Relaxed structures from a DFT study of B on Ga's site next to F on N's site in GaN (P63mc)

They can include metastable forms and reference structures, such as a clean host or a free molecule. Learned potentials proposed many of the starting structures, and made any amorphous part.

A periodic cell (BFGa77N77), relaxed in r2SCAN:
156
Lattice="11.1433 -2.7573 5.1844 -1.5919 -8.2718 10.3687 6.3676 -5.5145 -10.3687" pbc="T T T"
N 7.961 -6.452 -8.438
Ga 6.362 -7.366 -7.792
N 6.363 -7.359 -5.841
N 9.551 -7.351 -5.843
N 12.733 -7.341 -5.798
N 4.772 -4.597 -5.842
Ga 7.956 -6.409 -5.26
Ga 6.363 -9.191 -5.189
Ga 9.538 -9.177 -5.174
Ga 4.776 -6.434 -5.197
Ga 11.133 -6.426 -5.185
N 7.959 -6.177 -3.328
N 6.59 -3.805 -3.329
N 12.724 -9.182 -3.214
N 15.916 -9.193 -3.226
N 6.395 -9.126 -3.231
N 9.525 -9.12 -3.219
N 4.79 -6.429 -3.242
N 11.126 -6.425 -3.232
N 3.26 -3.693 -3.228
B 7.957 -4.595 -2.995
Ga 4.798 -10.075 -2.603
Ga 7.963 -10.094 -2.597
Ga 11.12 -10.08 -2.588
Ga 14.32 -10.113 -2.591
Ga 6.425 -7.252 -2.61
Ga 12.716 -7.342 -2.584
Ga 15.912 -7.35 -2.609
Ga 9.493 -7.249 -2.601
Ga 4.896 -4.601 -2.608
F 7.953 -4.599 -1.562
N 6.373 -12.868 -0.647
N 4.792 -10.079 -0.648
N 7.964 -10.099 -0.647
N 11.129 -10.092 -0.636
N 14.322 -10.111 -0.637
N 3.203 -7.339 -0.638
N 6.425 -7.286 -0.641
N 9.504 -7.289 -0.635
N 12.724 -7.341 -0.628
N 4.864 -4.583 -0.64
N 11.062 -4.58 -0.634
N 3.203 -1.849 -0.649
Ga 14.323 -11.953 -0.001
Ga 4.785 -11.927 -0.018
Ga 7.974 -11.947 -0.027
Ga 11.142 -11.943 -0.008
Ga 3.185 -9.181 -0.005
Ga 9.538 -9.151 -0.009
Ga 12.731 -9.186 0.001
Ga 6.387 -9.148 -0.016
Ga 4.801 -6.421 0.001
Ga 11.127 -6.421 0.006
Ga 14.333 -6.436 -0.002
Ga 3.233 -3.686 -0.01
Ga 1.609 -0.929 -0.013
Ga 7.965 -6.313 0.118
Ga 6.476 -3.735 0.116
Ga 9.445 -3.736 0.119
N 9.561 -14.71 1.94
N 4.765 -11.939 1.926
N 7.969 -11.94 1.92
N 11.148 -11.943 1.946
N 3.154 -9.193 1.95
N 6.36 -9.179 1.94
N 9.557 -9.181 1.947
N 3.186 -3.691 1.948
N 14.333 -11.939 1.953
N 12.746 -9.19 1.955
N 1.574 -6.448 1.957
N 4.774 -6.435 1.962
N 11.168 -6.436 1.965
N 7.969 -6.447 2.063
N 6.357 -3.671 2.06
N 9.574 -3.664 2.062
Ga 6.368 -12.868 2.514
Ga 9.554 -12.867 2.568
Ga 12.739 -12.86 2.59
Ga 4.764 -10.104 2.569
Ga 7.957 -10.102 2.569
Ga 11.147 -10.105 2.588
Ga 14.345 -10.1 2.591
Ga 3.175 -7.357 2.594
Ga 6.358 -7.358 2.625
Ga 9.577 -7.361 2.629
Ga 12.779 -7.353 2.591
Ga 1.589 -4.606 2.594
Ga 4.763 -4.603 2.629
Ga 11.167 -4.603 2.624
Ga 3.191 -1.846 2.573
Ga 6.369 -1.823 2.623
Ga 7.965 -4.592 2.658
N 6.364 -12.869 4.431
N 9.546 -12.867 4.522
N 12.732 -12.856 4.547
N 1.565 -10.109 4.547
N 4.769 -10.112 4.522
N 7.952 -10.11 4.524
N 11.145 -10.109 4.546
N 12.768 -7.354 4.547
N 1.59 -4.6 4.549
N 14.328 -15.608 4.566
N 3.179 -7.361 4.551
N 6.359 -7.357 4.574
N 9.566 -7.365 4.578
N 4.762 -4.596 4.579
N 7.959 -4.595 4.601
N 11.154 -4.607 4.569
Ga 4.796 -11.964 5.108
Ga 7.93 -11.963 5.109
Ga 12.733 -14.693 5.198
Ga 11.127 -11.949 5.183
Ga 3.178 -9.205 5.179
Ga 6.36 -9.201 5.182
Ga 9.542 -9.21 5.194
Ga 12.742 -9.194 5.185
Ga 1.585 -6.441 5.186
Ga 4.766 -6.436 5.204
Ga 7.963 -6.442 5.202
Ga 11.164 -6.448 5.199
Ga 6.36 -3.671 5.203
Ga 9.561 -3.671 5.193
N 7.732 -12.076 7.044
N 12.719 -14.701 7.146
N 11.065 -11.964 7.143
N 3.232 -9.244 7.137
N 6.363 -9.203 7.136
N 11.13 -6.462 7.149
N 1.606 -6.435 7.141
N 9.498 -9.253 7.151
N 4.768 -6.42 7.153
N 7.953 -6.445 7.154
Ga 9.43 -12.869 7.767
Ga 12.692 -12.865 7.777
Ga 4.834 -10.21 7.761
Ga 7.893 -10.209 7.769
Ga 1.617 -10.124 7.768
Ga 11.119 -10.126 7.78
Ga 0.006 -7.354 7.769
Ga 3.2 -7.382 7.772
Ga 6.359 -7.363 7.781
Ga 9.531 -7.391 7.782
N 4.807 -10.187 9.727
N 7.933 -10.186 9.736
N 11.133 -10.118 9.734
N 3.197 -7.376 9.722
N 6.364 -7.367 9.735
N 9.543 -7.374 9.737
Ga 11.102 -11.956 10.364
Ga 3.214 -9.224 10.353
Ga 6.367 -9.212 10.369
Ga 9.527 -9.222 10.366
N 11.157 -11.959 12.322
N 6.371 -9.189 12.328
N 9.56 -9.173 12.323
Ga 7.969 -10.085 12.99
